Relaxed point defects in Ti4GeN3 (P63/mmc)

Each is one defect in a periodic cell, named by the atoms that it adds and removes. Nearby atoms may have rearranged, and its site needn't be the most stable one. Unless it was free, the lattice is the bulk crystal's, which may come from another functional.

One Ti vacancy (Ge18N54Ti71), relaxed in r2SCAN:
143
Lattice="-9.0238 0 0 4.5119 -7.8148 0 0 0 22.652" pbc="T T T"
N -6.014 -5.208 0.012
N -3.01 -5.208 0.012
N -7.517 -2.604 0.012
N -4.512 -2.605 0.016
N -1.506 -2.604 0.012
N -6.015 -0.003 0.012
N -3.008 -0.003 0.012
N 0 0 0.018
Ti -1.465 -6.056 1.224
Ti 1.465 -6.056 1.224
Ti 0 -3.518 1.224
Ti -4.512 -6.123 1.293
Ti -6.016 -3.473 1.261
Ti -3.008 -3.473 1.261
Ti -4.512 -0.868 1.261
Ti -7.558 -0.846 1.293
Ti -1.466 -0.846 1.293
N -2.966 -6.923 2.417
N 2.966 -6.923 2.417
N 0 -1.785 2.417
N 0 -6.948 2.451
N -4.512 -4.355 2.46
N -1.505 -4.341 2.451
N 1.505 -4.341 2.451
N -6.027 -1.73 2.46
N -2.996 -1.73 2.46
Ti -1.539 -7.797 3.557
Ti 1.539 -7.797 3.557
Ti -3.009 -5.249 3.557
Ti 0 -5.21 3.589
Ti 3.009 -5.249 3.557
Ti -4.512 -2.605 3.6
Ti -1.471 -2.584 3.557
Ti 1.471 -2.584 3.557
Ge -4.512 -6.172 5.618
Ge -1.546 -6.102 5.647
Ge 1.546 -6.102 5.647
Ge 0 -3.425 5.647
Ge -7.601 -0.821 5.618
Ge -1.423 -0.821 5.618
Ge -6.034 -3.484 5.659
Ge -2.99 -3.484 5.659
Ge -4.512 -0.847 5.659
Ti -6.009 -5.21 7.748
Ti -3.015 -5.21 7.748
Ti 0 -5.21 7.724
Ti -7.516 -2.599 7.748
Ti -4.512 -2.605 7.736
Ti -1.507 -2.599 7.748
Ti -6.019 -0.006 7.748
Ti -3.005 -0.006 7.748
Ti 0 0 7.751
N -3.005 -6.945 8.884
N 0 -6.946 8.874
N 3.005 -6.945 8.884
N -4.512 -4.338 8.882
N -1.504 -4.342 8.874
N 1.504 -4.342 8.874
N -6.012 -1.739 8.882
N -3.011 -1.739 8.882
N 0 -1.739 8.884
Ti -4.512 -6.078 10.079
Ti -1.502 -6.077 10.076
Ti 1.502 -6.077 10.076
Ti -6.015 -3.473 10.08
Ti -3.009 -3.473 10.08
Ti 0 -3.475 10.076
Ti -7.52 -0.868 10.079
Ti -4.512 -0.869 10.08
Ti -1.504 -0.868 10.079
N -1.504 -7.814 11.323
N 1.504 -7.814 11.323
N -3.007 -5.21 11.323
N 0 -5.21 11.321
N 3.007 -5.21 11.323
N -4.512 -2.605 11.324
N -1.503 -2.606 11.323
N 1.503 -2.606 11.323
N 0 0 11.324
Ti -3.008 -6.946 12.568
Ti 0 -6.945 12.567
Ti 3.008 -6.946 12.568
Ti -4.512 -4.341 12.567
Ti -1.503 -4.342 12.567
Ti 1.503 -4.342 12.567
Ti -6.015 -1.737 12.567
Ti -3.009 -1.737 12.567
Ti 0 -1.737 12.568
N -4.512 -6.078 13.764
N -1.503 -6.078 13.765
N 1.503 -6.078 13.765
N -6.016 -3.473 13.763
N -3.008 -3.473 13.763
N 0 -3.474 13.765
N -7.52 -0.868 13.764
N -4.512 -0.868 13.763
N -1.504 -0.868 13.764
Ti -3.009 -5.21 14.9
Ti 0 -5.21 14.904
Ti 3.009 -5.21 14.9
Ti -4.512 -2.605 14.902
Ti -1.504 -2.604 14.9
Ti 1.504 -2.604 14.9
Ti -6.016 -0.001 14.9
Ti -3.008 -0.001 14.9
Ti 0 0 14.901
Ge 0 -6.953 16.992
Ge -3.006 -6.946 16.993
Ge 3.006 -6.946 16.993
Ge -4.512 -4.342 16.993
Ge -1.51 -4.338 16.992
Ge 1.51 -4.338 16.992
Ge -6.016 -1.737 16.993
Ge -3.008 -1.737 16.993
Ge 0 -1.738 16.993
Ti -6.012 -5.208 19.084
Ti -3.012 -5.208 19.084
Ti 0 -5.21 19.061
Ti -7.516 -2.602 19.084
Ti -4.512 -2.605 19.079
Ti -1.507 -2.602 19.084
Ti -6.017 -0.005 19.084
Ti -3.007 -0.005 19.084
Ti 0 0 19.088
N -4.512 -6.077 20.227
N -1.509 -6.081 20.217
N 1.509 -6.081 20.217
N -6.016 -3.473 20.224
N -3.008 -3.473 20.224
N 0 -3.468 20.217
N -7.519 -0.869 20.227
N -4.512 -0.869 20.224
N -1.505 -0.869 20.227
Ti -3.012 -6.949 21.422
Ti 0 -6.937 21.413
Ti 3.012 -6.949 21.422
Ti -4.512 -4.344 21.424
Ti -1.495 -4.347 21.413
Ti 1.495 -4.347 21.413
Ti -6.018 -1.736 21.424
Ti -3.006 -1.736 21.424
Ti 0 -1.732 21.422
N 0 -5.21 22.613

One N vacancy (Ge18N53Ti72), relaxed in r2SCAN:
143
Lattice="-9.0238 0 0 4.5119 -7.8148 0 0 0 22.652" pbc="T T T"
N -3.013 -5.218 0
N 0 -5.21 0.004
N 3.013 -5.218 0
N -1.499 -2.597 0
N 1.499 -2.597 0
N -6.025 0 0
N -2.999 0 0
Ti -1.511 -6.082 1.244
Ti 1.511 -6.082 1.244
Ti -6.028 -3.48 1.225
Ti -2.996 -3.48 1.225
Ti 0 -3.465 1.244
Ti -4.512 -0.854 1.225
Ti -4.512 -6.014 1.262
Ti -7.464 -0.901 1.262
Ti -1.56 -0.901 1.262
N -3.012 -6.949 2.426
N 0 -6.945 2.444
N 3.012 -6.949 2.426
N -4.512 -4.342 2.438
N -1.503 -4.342 2.444
N 1.503 -4.342 2.444
N -6.016 -1.736 2.438
N -3.008 -1.736 2.438
N 0 -1.732 2.426
Ti -1.505 -7.812 3.588
Ti 1.505 -7.812 3.588
Ti -3.006 -5.213 3.588
Ti 0 -5.21 3.571
Ti 3.006 -5.213 3.588
Ti -4.512 -2.605 3.573
Ti -1.501 -2.605 3.588
Ti 1.501 -2.605 3.588
Ti 0 0 3.551
Ge -4.512 -6.086 5.659
Ge -1.5 -6.076 5.661
Ge 1.5 -6.076 5.661
Ge -6.011 -3.47 5.662
Ge -3.013 -3.47 5.662
Ge 0 -3.478 5.661
Ge -7.527 -0.864 5.659
Ge -4.512 -0.874 5.662
Ge -1.497 -0.864 5.659
Ti -3.008 -5.21 7.747
Ti 3.008 -5.21 7.747
Ti -4.512 -2.605 7.75
Ti -1.504 -2.605 7.747
Ti 1.504 -2.605 7.747
Ti -6.016 0 7.747
Ti -3.008 0 7.747
Ti 0 -5.21 7.752
Ti 0 0 7.751
N -3.008 -6.946 8.885
N 0 -6.947 8.886
N 3.008 -6.946 8.885
N -4.512 -4.343 8.885
N -1.504 -4.341 8.886
N 1.504 -4.341 8.886
N -6.017 -1.736 8.885
N -3.007 -1.736 8.885
N 0 -1.737 8.885
Ti -4.512 -6.078 10.082
Ti -1.505 -6.079 10.084
Ti 1.505 -6.079 10.084
Ti -6.016 -3.473 10.082
Ti -3.008 -3.473 10.082
Ti 0 -3.472 10.084
Ti -7.519 -0.869 10.082
Ti -4.512 -0.868 10.082
Ti -1.504 -0.869 10.082
N -3.008 -5.21 11.326
N 0 -5.21 11.326
N 3.008 -5.21 11.326
N -4.512 -2.605 11.326
N -1.504 -2.605 11.326
N 1.504 -2.605 11.326
N -6.016 0 11.326
N -3.008 0 11.326
N 0 0 11.326
Ti -3.008 -6.946 12.57
Ti 0 -6.947 12.57
Ti 3.008 -6.946 12.57
Ti -4.512 -4.343 12.568
Ti -1.504 -4.341 12.57
Ti 1.504 -4.341 12.57
Ti -6.017 -1.736 12.568
Ti -3.007 -1.736 12.568
Ti 0 -1.737 12.57
N -4.512 -6.078 13.767
N -1.505 -6.079 13.767
N 1.505 -6.079 13.767
N -6.016 -3.474 13.766
N -3.007 -3.474 13.766
N 0 -3.472 13.767
N -7.519 -0.868 13.767
N -4.512 -0.868 13.766
N -1.504 -0.868 13.767
Ti -3.008 -5.21 14.905
Ti 0 -5.21 14.902
Ti 3.008 -5.21 14.905
Ti -4.512 -2.605 14.9
Ti -1.504 -2.605 14.905
Ti 1.504 -2.605 14.905
Ti -6.016 0 14.905
Ti -3.008 0 14.905
Ti 0 0 14.901
Ge -3.015 -6.951 16.993
Ge 3.015 -6.951 16.993
Ge 0 -6.941 16.99
Ge -4.512 -4.337 16.991
Ge -1.499 -4.344 16.99
Ge 1.499 -4.344 16.99
Ge -6.012 -1.739 16.991
Ge -3.012 -1.739 16.991
Ge 0 -1.729 16.993
Ti -6.012 -5.209 19.064
Ti -3.011 -5.209 19.064
Ti 0 -5.21 19.079
Ti -7.518 -2.602 19.064
Ti -4.512 -2.605 19.081
Ti -1.506 -2.602 19.064
Ti -6.017 -0.003 19.064
Ti -3.007 -0.003 19.064
Ti 0 0 19.101
N -4.512 -6.083 20.226
N -1.504 -6.078 20.214
N 1.504 -6.078 20.214
N -6.014 -3.472 20.208
N -3.009 -3.472 20.208
N 0 -3.473 20.214
N -7.524 -0.866 20.226
N -4.512 -0.87 20.208
N -1.5 -0.866 20.226
Ti 0 -6.96 21.427
Ti -2.952 -6.914 21.39
Ti 2.952 -6.914 21.39
Ti -4.512 -4.35 21.408
Ti -1.516 -4.335 21.427
Ti 1.516 -4.335 21.427
Ti 0 -1.801 21.39
Ti -6.023 -1.733 21.408
Ti -3.001 -1.733 21.408
N -4.512 -2.605 22.648
